Relaxed surfaces of TiCuGe (I4/mmm)

Miller indices refer to the conventional cell with roughly a = 3.6 Å, c = 13.1 Å. A slab's termination, or an adsorbate's site, needn't be the most stable one. Unless it was free, the lattice is the bulk crystal's, which may come from another functional.

A (112) slab (6 Cu, 6 Ge and 6 Ti atoms), relaxed in RPBE:
18
Lattice="5.2227 0 0 0 7.1729 0 0 0 20.6942" pbc="T T F"
Ge 0 0.684 7.239
Ti 2.611 1.154 7.76
Cu 1.253 5.772 7.955
Cu 3.97 5.772 7.955
Ge 2.611 3.684 8.129
Ti 0 3.043 8.347
Ge 2.611 6.894 9.83
Ti 0 0.226 10.001
Cu 1.306 4.796 10.347
Cu 3.917 4.796 10.347
Ti 2.611 2.193 10.694
Ge 0 2.699 10.864
Ti 2.611 6.549 12.347
Ge 0 5.908 12.566
Cu 1.359 3.821 12.739
Cu 3.864 3.821 12.739
Ti 0 1.265 12.935
Ge 2.611 1.736 13.455

A (112) slab with H added as an adsorbate (6 Cu, 6 Ge, 1 H and 6 Ti atoms), relaxed in RPBE with the first 10 atoms held:
19
Lattice="5.2227 0 0 0 7.1729 0 0 0 20.6942" pbc="T T F"
Ge 0 0.684 5.989
Ti 2.611 1.154 6.51
Cu 1.253 5.772 6.705
Cu 3.97 5.772 6.705
Ge 2.611 3.684 6.879
Ti 0 3.043 7.097
Ge 2.611 6.894 8.58
Ti 0 0.226 8.751
Cu 1.306 4.796 9.097
Cu 3.917 4.796 9.097
Ti 2.61 2.186 9.427
Ge 5.222 2.721 9.641
Ti 2.61 6.45 11.103
Ge 5.221 5.913 11.21
Cu 1.347 3.811 11.585
Cu 3.87 3.812 11.585
Ti 5.221 1.255 11.684
Ge 2.609 1.661 12.187
H 2.609 4.827 12.205

A (112) slab with H added as an adsorbate (6 Cu, 6 Ge, 1 H and 6 Ti atoms), relaxed in RPBE with the first 10 atoms held:
19
Lattice="5.2227 0 0 0 7.1729 0 0 0 20.6942" pbc="T T F"
Ge 0 0.684 5.989
Ti 2.611 1.154 6.51
Cu 1.253 5.772 6.705
Cu 3.97 5.772 6.705
Ge 2.611 3.684 6.879
Ti 0 3.043 7.097
Ge 2.611 6.894 8.58
Ti 0 0.226 8.751
Cu 1.306 4.796 9.097
Cu 3.917 4.796 9.097
Ti 2.611 2.199 9.469
Ge 0 2.698 9.602
Ti 2.611 6.533 11.088
Ge 0 5.963 11.234
Cu 1.329 3.828 11.609
Cu 3.893 3.828 11.609
Ti 0 1.339 11.722
Ge 2.611 1.695 12.16
H 0 3.141 12.536

A (112) slab with H added as an adsorbate (6 Cu, 6 Ge, 1 H and 6 Ti atoms), relaxed in RPBE with the first 10 atoms held:
19
Lattice="5.2227 0 0 0 7.1729 0 0 0 20.6942" pbc="T T F"
Ge 0 0.684 5.989
Ti 2.611 1.154 6.51
Cu 1.253 5.772 6.705
Cu 3.97 5.772 6.705
Ge 2.611 3.684 6.879
Ti 0 3.043 7.097
Ge 2.611 6.894 8.58
Ti 0 0.226 8.751
Cu 1.306 4.796 9.097
Cu 3.917 4.796 9.097
Ti 2.611 2.214 9.46
Ge 0 2.689 9.606
Ti 2.611 6.469 11.092
Ge 0 5.861 11.301
Cu 1.366 3.784 11.448
Cu 3.857 3.784 11.448
Ti 0 1.2 11.635
Ge 2.611 1.666 12.312
H 2.611 2.009 13.845
